Relaxed structures from a DFT study of interstitial H at the coherent twin boundary on (111) in Ge (Fd-3m)

They can include metastable forms, forms that only their symmetry keeps from distorting, and reference structures, such as a clean host or a free molecule. Many lattices were held, and may come from another functional. Learned potentials proposed many of the starting structures, and made any amorphous part.

A periodic cell with the fault and a point defect at one site (240 Ge and 1 H atoms, charge +1), relaxed in r2SCAN:
241
Lattice="12.0491 -6.9566 0 0 13.9131 0 0 0 32.8123" pbc="T T T"
Ge 0.002 13.512 2.303
Ge 6.028 -3.472 2.442
Ge 9.975 -3.409 2.43
Ge 4.026 0.007 2.434
Ge 8.012 0.013 2.44
Ge 10.025 3.433 2.437
Ge 6.024 3.483 2.442
Ge 2.077 3.551 2.431
Ge 0.001 6.964 2.441
Ge 4.041 6.97 2.44
Ge 8.024 6.963 2.434
Ge 2.027 10.387 2.437
H 0.022 1.175 2.823
Ge 6.025 -1.158 3.275
Ge 10.025 -1.106 3.28
Ge 4.027 2.319 3.283
Ge 8.013 2.313 3.276
Ge 9.976 5.736 3.288
Ge 6.028 5.797 3.276
Ge 2.03 5.852 3.28
Ge 0.002 9.273 3.276
Ge 4.041 9.269 3.277
Ge 8.025 9.275 3.283
Ge 2.078 12.689 3.287
Ge 0.002 2.728 3.415
Ge 8.026 -4.625 5.735
Ge 6.026 -1.149 5.73
Ge 10.035 -1.144 5.736
Ge 4.027 2.332 5.735
Ge 8.033 2.328 5.731
Ge 2.018 5.813 5.736
Ge 6.027 5.807 5.73
Ge 10.049 5.797 5.742
Ge 0.002 9.275 5.73
Ge 4.02 9.285 5.731
Ge 2.004 12.753 5.742
Ge 0.002 2.351 5.821
Ge 4.023 -2.31 6.557
Ge 8.033 -2.307 6.559
Ge 2.028 1.164 6.555
Ge 6.031 1.167 6.558
Ge 10.04 1.172 6.559
Ge 4.022 4.65 6.559
Ge 8.032 4.647 6.558
Ge 0.003 4.687 6.589
Ge 2.015 8.129 6.559
Ge 6.024 8.123 6.559
Ge 10.026 8.121 6.556
Ge 0.003 11.589 6.561
Ge 10.043 -5.793 9.037
Ge 4.02 -2.313 9.036
Ge 8.035 -2.313 9.037
Ge 2.012 1.164 9.037
Ge 6.027 1.165 9.036
Ge 10.043 1.168 9.037
Ge 4.02 4.644 9.037
Ge 8.035 4.643 9.036
Ge 2.013 8.126 9.037
Ge 6.028 8.122 9.036
Ge 0.003 11.598 9.039
Ge 0.003 4.657 9.062
Ge 8.034 -4.632 9.856
Ge 2.011 -1.156 9.856
Ge 6.027 -1.153 9.857
Ge 10.036 -1.148 9.864
Ge 0.002 2.326 9.853
Ge 4.019 2.325 9.856
Ge 8.034 2.325 9.857
Ge 2.017 5.809 9.864
Ge 6.027 5.803 9.857
Ge 10.043 5.8 9.856
Ge 0.002 9.279 9.858
Ge 4.02 9.282 9.857
Ge 8.037 -4.633 12.312
Ge 2.011 -1.155 12.312
Ge 6.027 -1.154 12.312
Ge 10.042 -1.152 12.318
Ge 0.003 2.323 12.31
Ge 4.019 2.324 12.311
Ge 8.035 2.324 12.312
Ge 2.014 5.804 12.317
Ge 6.028 5.802 12.312
Ge 10.044 5.801 12.312
Ge 0.003 9.281 12.313
Ge 4.021 9.281 12.312
Ge 6.028 -3.474 13.127
Ge 10.044 -3.474 13.127
Ge 0.002 0.004 13.126
Ge 4.018 0.004 13.127
Ge 8.033 0.006 13.13
Ge 2.01 3.483 13.126
Ge 6.026 3.483 13.127
Ge 10.043 3.482 13.127
Ge 0.003 6.961 13.128
Ge 4.021 6.962 13.13
Ge 8.036 6.961 13.127
Ge 2.011 10.439 13.127
Ge 6.027 -3.476 15.584
Ge 10.043 -3.476 15.584
Ge 0.002 0.002 15.584
Ge 4.018 0.003 15.584
Ge 8.033 0.003 15.587
Ge 2.01 3.481 15.584
Ge 6.026 3.481 15.584
Ge 10.043 3.481 15.585
Ge 0.002 6.96 15.585
Ge 4.02 6.96 15.586
Ge 8.035 6.959 15.585
Ge 2.01 10.437 15.584
Ge 10.042 -5.795 16.4
Ge 4.017 -2.317 16.4
Ge 8.034 -2.317 16.4
Ge 2.009 1.161 16.4
Ge 6.024 1.162 16.401
Ge 10.042 1.161 16.401
Ge 0.001 4.639 16.4
Ge 4.017 4.64 16.399
Ge 8.034 4.639 16.4
Ge 2.01 8.118 16.401
Ge 6.027 8.118 16.401
Ge 0.001 11.596 16.4
Ge 10.042 -5.797 18.858
Ge 4.017 -2.318 18.857
Ge 8.033 -2.319 18.857
Ge 2.009 1.16 18.857
Ge 6.025 1.16 18.858
Ge 10.041 1.16 18.858
Ge 0.001 4.638 18.857
Ge 4.017 4.638 18.857
Ge 8.033 4.638 18.858
Ge 2.009 8.116 18.858
Ge 6.026 8.117 18.858
Ge 0.001 11.594 18.857
Ge 8.033 -4.638 19.673
Ge 2.008 -1.16 19.672
Ge 6.025 -1.16 19.672
Ge 10.04 -1.16 19.671
Ge 0 2.318 19.672
Ge 4.016 2.319 19.673
Ge 8.032 2.319 19.673
Ge 2.009 5.796 19.671
Ge 6.024 5.797 19.672
Ge 10.041 5.797 19.673
Ge 0 9.275 19.673
Ge 4.017 9.275 19.672
Ge 8.034 -4.639 22.127
Ge 2.009 -1.161 22.127
Ge 6.025 -1.161 22.127
Ge 10.041 -1.162 22.126
Ge 0.001 2.317 22.127
Ge 4.017 2.317 22.127
Ge 8.033 2.317 22.127
Ge 2.01 5.795 22.126
Ge 6.025 5.796 22.127
Ge 10.041 5.795 22.127
Ge 0 9.274 22.128
Ge 4.017 9.274 22.127
Ge 10.041 -3.481 22.946
Ge 4.016 -0.002 22.946
Ge 8.032 -0.002 22.946
Ge 2.008 3.475 22.946
Ge 6.024 3.476 22.946
Ge 10.04 3.476 22.946
Ge 0 6.952 22.942
Ge 4.016 6.955 22.946
Ge 8.032 6.954 22.946
Ge 2.008 10.433 22.946
Ge 6.024 10.433 22.946
Ge 0 13.911 22.946
Ge 10.04 -3.483 25.424
Ge 4.016 -0.004 25.423
Ge 8.031 -0.004 25.423
Ge 2.007 3.474 25.424
Ge 6.023 3.475 25.424
Ge 10.039 3.474 25.424
Ge -0.001 6.948 25.418
Ge 4.016 6.953 25.423
Ge 8.031 6.953 25.423
Ge 2.007 10.431 25.424
Ge 6.024 10.431 25.424
Ge -0.001 13.909 25.425
Ge 6.024 -1.163 26.243
Ge 10.04 -1.164 26.242
Ge 0 2.315 26.243
Ge 4.016 2.315 26.243
Ge 8.032 2.315 26.243
Ge 2.009 5.793 26.241
Ge 6.024 5.794 26.244
Ge 10.04 5.794 26.243
Ge 0 9.266 26.234
Ge 4.016 9.272 26.243
Ge 8.033 9.272 26.243
Ge 2.009 12.751 26.243
Ge 12.047 -4.641 28.699
Ge 6.023 -1.165 28.698
Ge 10.037 -1.166 28.696
Ge 4.016 2.313 28.698
Ge 8.031 2.313 28.697
Ge 12.047 2.299 28.685
Ge 2.008 5.791 28.696
Ge 6.023 5.792 28.698
Ge 10.037 5.791 28.698
Ge 4.015 9.27 28.697
Ge 8.03 9.27 28.697
Ge 2.009 12.748 28.698
Ge 8.032 -2.325 29.514
Ge 2.007 1.157 29.514
Ge 6.024 1.154 29.514
Ge 10.038 1.152 29.512
Ge -0.001 4.635 29.511
Ge 4.016 4.632 29.514
Ge 8.031 4.632 29.514
Ge 2.009 8.108 29.512
Ge 6.023 8.111 29.514
Ge 10.04 8.113 29.514
Ge -0.001 11.573 29.486
Ge 4.017 11.588 29.514
Ge -0.001 11.543 31.937
Ge 8.029 -2.326 31.972
Ge 10.037 1.148 31.97
Ge 2.023 1.155 31.975
Ge 6.028 1.154 31.971
Ge -0.001 4.645 31.969
Ge 4.019 4.63 31.972
Ge 8.029 4.629 31.971
Ge 2.011 8.105 31.97
Ge 6.021 8.111 31.971
Ge 10.024 8.112 31.975
Ge 4.019 11.585 31.971
Ge 0 13.875 32.702
Ge 10.048 -3.477 32.785
Ge 4.025 -0.01 32.791
Ge 8.032 -0.007 32.795
Ge 2.001 3.48 32.786
Ge 6.024 3.471 32.796
Ge 10.033 3.464 32.79
Ge 4.018 6.949 32.795
Ge 8.025 6.946 32.791
Ge 0.001 6.959 32.796
Ge 2.017 10.421 32.789
Ge 6.026 10.427 32.797

A periodic cell with the fault and a point defect at one site (240 Ge and 1 H atoms, charge +1), relaxed in r2SCAN:
241
Lattice="12.0491 -6.9566 0 0 13.9131 0 0 0 32.8123" pbc="T T T"
Ge 10.023 -3.428 0.002
Ge 4.024 -0.002 0.006
Ge 8.011 -0.008 -0.001
Ge 9.973 3.416 0.011
Ge 2.027 3.532 0.002
Ge 6.026 3.476 -0.003
Ge 4.039 6.948 -0.001
Ge -0.001 6.953 -0.003
Ge 8.023 6.954 0.004
Ge 2.075 10.368 0.01
Ge 6.023 10.434 -0.003
Ge 0 0.405 0.136
Ge 6.022 -3.469 2.454
Ge 10.032 -3.463 2.461
Ge 0 0.033 2.548
Ge 4.024 0.012 2.46
Ge 8.031 0.009 2.457
Ge 2.016 3.495 2.462
Ge 6.025 3.487 2.454
Ge 10.046 3.479 2.468
Ge -0.001 6.956 2.455
Ge 4.017 6.966 2.457
Ge 8.023 6.969 2.459
Ge 2.001 10.434 2.467
Ge 8.029 -4.627 3.278
Ge 2.025 -1.155 3.277
Ge 6.028 -1.153 3.279
Ge 10.038 -1.147 3.28
Ge 4.02 2.33 3.279
Ge 8.029 2.327 3.279
Ge 0 2.369 3.31
Ge 2.011 5.811 3.281
Ge 6.021 5.804 3.279
Ge 10.023 5.803 3.278
Ge 0 9.271 3.281
Ge 4.02 9.284 3.278
Ge 8.03 -4.63 5.733
Ge 2.007 -1.156 5.735
Ge 6.024 -1.153 5.733
Ge 10.039 -1.15 5.735
Ge 4.017 2.326 5.734
Ge 8.031 2.326 5.734
Ge 12.048 2.323 5.736
Ge 2.008 5.806 5.736
Ge 6.023 5.804 5.733
Ge 10.039 5.802 5.735
Ge 4.015 9.283 5.733
Ge -0.001 2.339 5.759
Ge 10.038 -5.789 6.554
Ge 4.018 -2.312 6.554
Ge 8.033 -2.312 6.554
Ge 2.01 1.166 6.554
Ge 6.025 1.166 6.554
Ge 10.039 1.167 6.556
Ge 4.016 4.645 6.555
Ge 8.03 4.645 6.555
Ge 0 4.658 6.566
Ge 2.01 8.124 6.556
Ge 6.024 8.123 6.553
Ge -0.001 11.599 6.553
Ge 10.04 -5.793 9.033
Ge 4.017 -2.314 9.033
Ge 8.033 -2.314 9.033
Ge 2.009 1.163 9.032
Ge 6.025 1.165 9.032
Ge 10.04 1.165 9.034
Ge 0 4.646 9.041
Ge 4.016 4.642 9.033
Ge 8.032 4.643 9.033
Ge 2.008 8.122 9.034
Ge 6.024 8.121 9.032
Ge 0 11.6 9.032
Ge 8.031 -4.634 9.852
Ge 2.008 -1.156 9.852
Ge 6.024 -1.155 9.851
Ge 10.038 -1.153 9.855
Ge -0.001 2.323 9.851
Ge 4.016 2.323 9.852
Ge 8.032 2.324 9.852
Ge 2.009 5.803 9.855
Ge 6.023 5.802 9.852
Ge 10.04 5.801 9.852
Ge -0.001 9.28 9.852
Ge 4.016 9.28 9.852
Ge 8.033 -4.635 12.307
Ge 2.009 -1.157 12.307
Ge 6.025 -1.156 12.307
Ge 10.04 -1.156 12.309
Ge 0 2.322 12.306
Ge 4.017 2.322 12.307
Ge 8.033 2.322 12.307
Ge 2.01 5.801 12.309
Ge 6.025 5.801 12.307
Ge 10.041 5.8 12.307
Ge 0 9.279 12.307
Ge 4.017 9.279 12.307
Ge 6.024 -3.476 13.121
Ge 10.041 -3.476 13.122
Ge 0 0.002 13.121
Ge 4.016 0.002 13.122
Ge 8.032 0.003 13.123
Ge 2.008 3.48 13.122
Ge 6.024 3.481 13.121
Ge 10.041 3.481 13.122
Ge 0 6.959 13.122
Ge 4.017 6.96 13.123
Ge 8.032 6.959 13.122
Ge 2.008 10.437 13.122
Ge 6.025 -3.478 15.578
Ge 10.041 -3.479 15.579
Ge 0 0 15.579
Ge 4.016 0 15.579
Ge 8.033 0 15.58
Ge 2.008 3.478 15.579
Ge 6.025 3.478 15.578
Ge 10.041 3.479 15.579
Ge 0 6.957 15.579
Ge 4.017 6.957 15.58
Ge 8.033 6.957 15.579
Ge 2.008 10.435 15.579
Ge 10.04 -5.798 16.394
Ge 4.016 -2.32 16.394
Ge 8.032 -2.32 16.393
Ge 2.008 1.159 16.394
Ge 6.024 1.159 16.394
Ge 10.04 1.159 16.394
Ge -0.001 4.637 16.394
Ge 4.016 4.637 16.393
Ge 8.032 4.637 16.394
Ge 2.008 8.116 16.395
Ge 6.024 8.115 16.395
Ge -0.001 11.594 16.394
Ge 8.032 -2.323 18.85
Ge 2.008 1.156 18.852
Ge 6.024 1.156 18.852
Ge 10.041 1.157 18.852
Ge 0 4.634 18.851
Ge 4.017 4.634 18.85
Ge 8.033 4.635 18.852
Ge 2.008 8.113 18.852
Ge 6.025 8.113 18.852
Ge 10.041 8.113 18.852
Ge 0 11.591 18.852
Ge 4.016 11.591 18.852
Ge 6.023 -1.163 19.666
Ge 10.039 -1.164 19.664
Ge -0.001 2.315 19.666
Ge 4.016 2.315 19.666
Ge 8.032 2.315 19.666
Ge 2.008 5.793 19.664
Ge 6.024 5.793 19.666
Ge 10.04 5.793 19.666
Ge -0.001 9.272 19.667
Ge 4.016 9.272 19.666
Ge 8.032 9.271 19.666
Ge 2.007 12.75 19.667
Ge 6.025 -1.165 22.122
Ge 10.039 -1.166 22.118
Ge 0 2.314 22.121
Ge 4.017 2.313 22.121
Ge 8.033 2.314 22.121
Ge 2.011 5.79 22.118
Ge 6.025 5.792 22.121
Ge 10.041 5.793 22.122
Ge 0.001 9.27 22.123
Ge 4.018 9.271 22.121
Ge 8.033 9.27 22.121
Ge 2.008 12.749 22.122
Ge 10.04 -3.484 22.94
Ge 4.016 -0.006 22.94
Ge 8.032 -0.005 22.94
Ge 2.008 3.472 22.939
Ge 6.023 3.472 22.941
Ge 10.039 3.473 22.94
Ge 0 6.946 22.931
Ge 4.016 6.951 22.94
Ge 8.032 6.951 22.94
Ge 2.009 10.43 22.94
Ge 6.025 10.429 22.942
Ge -0.001 13.907 22.942
Ge 10.039 -3.485 25.418
Ge 4.018 -0.007 25.419
Ge 8.032 -0.007 25.418
Ge 2.009 3.47 25.417
Ge 6.023 3.471 25.42
Ge 10.038 3.471 25.419
Ge 0 6.935 25.406
Ge 4.016 6.949 25.418
Ge 8.03 6.95 25.418
Ge 2.01 10.427 25.419
Ge 6.025 10.428 25.42
Ge 0 13.908 25.421
Ge 6.026 -1.165 26.24
Ge 10.04 -1.168 26.238
Ge 0 2.315 26.237
Ge 4.016 2.311 26.24
Ge 8.032 2.312 26.239
Ge 2.01 5.788 26.237
Ge 6.024 5.791 26.239
Ge 10.041 5.793 26.239
Ge 0.001 9.253 26.212
Ge 4.018 9.268 26.24
Ge 8.033 9.268 26.24
Ge 2.009 12.749 26.239
Ge 2.024 -1.165 28.697
Ge 6.027 -1.165 28.694
Ge 10.037 -1.173 28.693
Ge -0.001 2.324 28.692
Ge 4.019 2.31 28.695
Ge 8.028 2.308 28.694
Ge 12.048 2.266 28.66
Ge 2.01 5.784 28.692
Ge 6.02 5.791 28.693
Ge 10.024 5.792 28.697
Ge 4.019 9.265 28.694
Ge 8.028 9.267 28.695
Ge 0 11.557 29.423
Ge 10.047 -5.797 29.506
Ge 8.031 -2.328 29.516
Ge 10.032 1.144 29.512
Ge 2.001 1.16 29.507
Ge 6.023 1.151 29.519
Ge 0 4.639 29.518
Ge 4.017 4.629 29.516
Ge 8.024 4.626 29.512
Ge 2.016 8.1 29.512
Ge 6.025 8.107 29.518
Ge 4.025 11.583 29.513
Ge 0 11.189 31.836
Ge 9.973 -5.731 31.964
Ge 4.024 -2.314 31.968
Ge 8.01 -2.308 31.974
Ge 10.023 1.113 31.971
Ge 2.074 1.23 31.965
Ge 6.022 1.162 31.976
Ge -0.001 4.643 31.976
Ge 4.039 4.649 31.974
Ge 8.022 4.643 31.967
Ge 2.025 8.066 31.971
Ge 6.025 8.121 31.975
H 0.024 12.766 32.359

A periodic cell with the fault and a point defect at one site (240 Ge and 1 H atoms, charge +1, net moment 0.3 μB), relaxed in r2SCAN:
241
Lattice="12.0491 -6.9566 0 0 13.9131 0 0 0 32.8123" pbc="T T T"
Ge 6.026 -3.475 2.442
Ge 10.042 -3.474 2.446
Ge 0.002 0.004 2.446
Ge 4.018 0.004 2.445
Ge 8.034 0.004 2.445
Ge 2.01 3.482 2.445
Ge 6.026 3.482 2.445
Ge 10.043 3.483 2.442
Ge 0.001 6.961 2.446
Ge 4.018 6.96 2.446
Ge 8.035 6.961 2.445
Ge 2.009 10.438 2.445
Ge 8.031 -4.634 3.263
Ge 2.008 -1.157 3.263
Ge 6.024 -1.159 3.261
Ge 10.04 -1.156 3.265
Ge -0.001 2.322 3.263
Ge 4.016 2.322 3.264
Ge 8.034 2.323 3.261
Ge 12.047 2.323 3.263
Ge 2.008 5.8 3.263
Ge 6.025 5.801 3.263
Ge 10.041 5.799 3.262
Ge 4.017 9.279 3.263
Ge 8.031 -4.631 5.716
Ge 2.009 -1.154 5.716
Ge 6.026 -1.157 5.713
Ge 10.04 -1.152 5.72
Ge -0.001 2.325 5.717
Ge 4.018 2.324 5.717
Ge 8.036 2.327 5.714
Ge 12.048 2.327 5.717
Ge 2.008 5.805 5.717
Ge 6.026 5.804 5.716
Ge 10.04 5.802 5.716
Ge 4.018 9.283 5.716
Ge 10.035 -5.794 6.535
Ge 4.015 -2.313 6.543
Ge 8.03 -2.314 6.545
Ge 12.046 -2.313 6.541
Ge 2.005 1.163 6.538
Ge 6.028 1.161 6.53
Ge 10.039 1.165 6.545
Ge 4.015 4.644 6.539
Ge 8.03 4.642 6.543
Ge 12.047 4.643 6.542
Ge 2.006 8.125 6.536
Ge 6.021 8.121 6.543
Ge 4.013 -2.312 9.02
Ge 8.028 -2.314 9.022
Ge 12.044 -2.312 9.017
Ge 2.01 1.166 9.013
Ge 6.032 1.159 9.001
Ge 10.038 1.168 9.023
Ge 4.015 4.64 9.013
Ge 8.028 4.642 9.021
Ge 12.046 4.644 9.019
Ge 2.008 8.128 9.01
Ge 6.021 8.122 9.019
Ge 10.034 8.116 9.009
Ge 8.033 -4.633 9.843
Ge 12.042 -4.636 9.826
Ge 2.006 -1.15 9.843
Ge 6.022 -1.15 9.847
Ge 10.038 -1.151 9.845
Ge 4.032 2.317 9.821
Ge 8.029 2.326 9.848
Ge 2.008 5.811 9.829
Ge 6.021 5.804 9.843
Ge 10.038 5.802 9.845
Ge 0.002 9.284 9.844
Ge 4.016 9.284 9.845
Ge 12.011 -4.635 12.275
Ge 2.007 -1.154 12.298
Ge 10.034 -1.153 12.299
Ge 6.01 -1.145 12.304
Ge 3.996 2.332 12.266
Ge 8.015 2.329 12.306
Ge 12.038 2.332 12.298
Ge 1.99 5.834 12.278
Ge 6.021 5.799 12.299
Ge 10.036 5.808 12.301
Ge 4.007 9.279 12.301
Ge 8.017 9.281 12.297
Ge 1.968 3.505 13.016
Ge 6.015 -3.469 13.118
Ge 10.021 -3.472 13.12
Ge 0 0.008 13.119
Ge 4 0.021 13.13
Ge 8.025 0.008 13.12
Ge 12.037 0.02 13.122
Ge 6 3.488 13.133
Ge 10.032 3.489 13.119
Ge 4.014 6.96 13.12
Ge 8.027 6.964 13.121
Ge 2.002 10.442 13.121
H 3.744 2.493 14.874
Ge 2.398 3.254 15.419
Ge 6.057 -3.494 15.574
Ge 10.084 -3.474 15.576
Ge 4.007 -0.032 15.596
Ge 8.026 0.003 15.577
Ge 6.049 3.506 15.598
Ge 10.069 3.459 15.575
Ge 0.013 6.92 15.578
Ge 8.039 6.945 15.578
Ge 12.017 6.939 15.58
Ge 4.015 6.996 15.581
Ge 2.023 10.438 15.578
Ge 10.03 -5.79 16.396
Ge 8.058 -2.314 16.396
Ge 10.047 1.14 16.398
Ge 6.009 1.172 16.397
Ge 0.101 4.583 16.358
Ge 8.076 4.628 16.399
Ge 1.996 8.127 16.396
Ge 6.043 8.113 16.401
Ge 0.013 11.583 16.4
Ge 4.052 11.567 16.398
Ge 1.978 1.067 16.451
Ge 4.084 4.716 16.454
Ge 0.019 4.625 18.821
Ge 10.046 -5.801 18.855
Ge 8.043 -2.325 18.851
Ge 1.999 1.145 18.891
Ge 6.031 1.154 18.852
Ge 10.048 1.151 18.852
Ge 8.047 4.634 18.855
Ge 4.023 4.652 18.893
Ge 2.012 8.111 18.855
Ge 6.031 8.113 18.859
Ge 0.005 11.588 18.857
Ge 4.026 11.581 18.854
Ge 8.041 -4.641 19.677
Ge 12.047 -4.633 19.687
Ge 6.031 -1.164 19.674
Ge 10.054 -1.167 19.664
Ge 4.021 2.316 19.672
Ge 8.038 2.316 19.674
Ge 2.002 5.797 19.689
Ge 6.044 5.799 19.689
Ge 10.05 5.796 19.68
Ge 0.006 9.27 19.677
Ge 4.021 9.268 19.68
Ge 2.017 12.736 19.687
Ge 6.03 -1.166 22.127
Ge 10.05 -1.168 22.122
Ge 0 2.315 22.137
Ge 4.018 2.314 22.126
Ge 8.037 2.312 22.128
Ge 2.009 5.795 22.139
Ge 6.037 5.793 22.139
Ge 10.048 5.794 22.133
Ge 0.001 9.269 22.132
Ge 4.019 9.266 22.133
Ge 8.036 9.272 22.131
Ge 2.015 12.739 22.138
Ge 8.04 -0.006 22.949
Ge 10.044 -3.481 22.959
Ge 0.009 -0.005 22.956
Ge 4.023 -0.004 22.953
Ge 2.012 3.475 22.955
Ge 6.029 3.473 22.953
Ge 10.045 3.475 22.955
Ge 4.024 6.95 22.957
Ge 0.002 6.953 22.96
Ge 8.044 6.956 22.961
Ge 2.012 10.424 22.961
Ge 6.028 10.43 22.954
Ge 6.028 -3.481 25.43
Ge 10.045 -3.479 25.434
Ge 0.006 -0.002 25.431
Ge 4.022 -0.002 25.429
Ge 8.038 -0.003 25.427
Ge 2.013 3.476 25.431
Ge 6.029 3.475 25.429
Ge 10.045 3.476 25.431
Ge 0.003 6.954 25.435
Ge 4.022 6.953 25.432
Ge 8.039 6.956 25.435
Ge 2.012 10.429 25.435
Ge 8.035 -4.64 26.256
Ge 6.027 -1.163 26.252
Ge 10.042 -1.163 26.257
Ge 0.002 2.315 26.255
Ge 4.019 2.315 26.254
Ge 8.035 2.314 26.253
Ge 2.01 5.793 26.255
Ge 6.028 5.792 26.254
Ge 10.045 5.794 26.256
Ge 0 9.272 26.257
Ge 4.019 9.27 26.256
Ge 2.012 12.749 26.254
Ge 8.035 -4.638 28.71
Ge 2.012 -1.16 28.707
Ge 6.029 -1.16 28.707
Ge 10.044 -1.16 28.71
Ge 0.003 2.318 28.708
Ge 4.02 2.318 28.708
Ge 8.036 2.317 28.708
Ge 2.011 5.796 28.708
Ge 6.028 5.795 28.708
Ge 10.045 5.796 28.709
Ge 0.003 9.275 28.71
Ge 4.02 9.274 28.709
Ge 10.043 -5.798 29.526
Ge 4.019 -2.321 29.525
Ge 8.034 -2.32 29.527
Ge 2.01 1.158 29.526
Ge 6.026 1.158 29.525
Ge 10.042 1.158 29.527
Ge 0.002 4.636 29.527
Ge 4.018 4.636 29.526
Ge 8.035 4.636 29.525
Ge 2.01 8.114 29.526
Ge 6.026 8.113 29.526
Ge 0.003 11.593 29.526
Ge 10.043 -5.795 31.983
Ge 4.019 -2.317 31.982
Ge 8.035 -2.317 31.983
Ge 2.011 1.161 31.982
Ge 6.027 1.161 31.982
Ge 10.043 1.161 31.983
Ge 0.002 4.639 31.983
Ge 4.019 4.639 31.983
Ge 8.035 4.639 31.982
Ge 2.01 8.117 31.983
Ge 6.027 8.116 31.982
Ge 0.003 11.596 31.983
Ge 6.026 -3.478 32.799
Ge 10.042 -3.477 32.802
Ge 0.001 0.001 32.801
Ge 4.018 0.001 32.801
Ge 8.034 0.001 32.801
Ge 2.009 3.479 32.801
Ge 6.026 3.479 32.8
Ge 10.043 3.48 32.799
Ge 0.001 6.957 32.801
Ge 4.017 6.957 32.801
Ge 8.034 6.957 32.801
Ge 2.01 10.435 32.801
